Relaxed crystal structures

Sr2CaWO6 (I4/m), relaxed in HSE06:
{"group": "I4/m", "cell": {"a": 5.756, "c": 8.338}, "sites": [["Sr", "4d", 0, 0.5, 0.25], ["Ca", "2a", 0, 0, 0], ["W", "2b", 0, 0, 0.5], ["O", "4e", 0, 0, 0.27], ["O", "8h", 0.2102, 0.3374, 0]]}

Ba2PbWO6 (C2/m), relaxed in HSE06:
{"group": "I2/m", "cell": {"a": 6.185, "b": 6.046, "c": 8.616, "beta": 91.78}, "sites": [["Ba", "4i", 0.5102, 0, 0.2465], ["Pb", "2a", 0, 0, 0], ["W", "2c", 0, 0, 0.5], ["O", "4i", 0.0845, 0, 0.2873], ["O", "8j", 0.2878, 0.2762, -0.049]]}

SnWO4 (I41/a), relaxed in HSE06:
{"group": "I4_1/a", "origin": 2, "cell": {"a": 5.437, "c": 11.887}, "sites": [["Sn", "4b", 0, 0.25, 0.625], ["W", "4a", 0, 0.25, 0.125], ["O", "16f", 0.2339, 0.1083, 0.0425]]}

PbWO4 (P2/c), relaxed in HSE06:
{"group": "P2/c", "cell": {"a": 5.317, "b": 6.967, "c": 5.046, "beta": 85.87}, "sites": [["Pb", "2f", 0.5, 0.7062, 0.25], ["W", "2e", 0, 0.1529, 0.25], ["O", "4g", 0.1944, 0.9167, 0.4304], ["O", "4g", 0.2243, 0.3138, 0.3613]]}
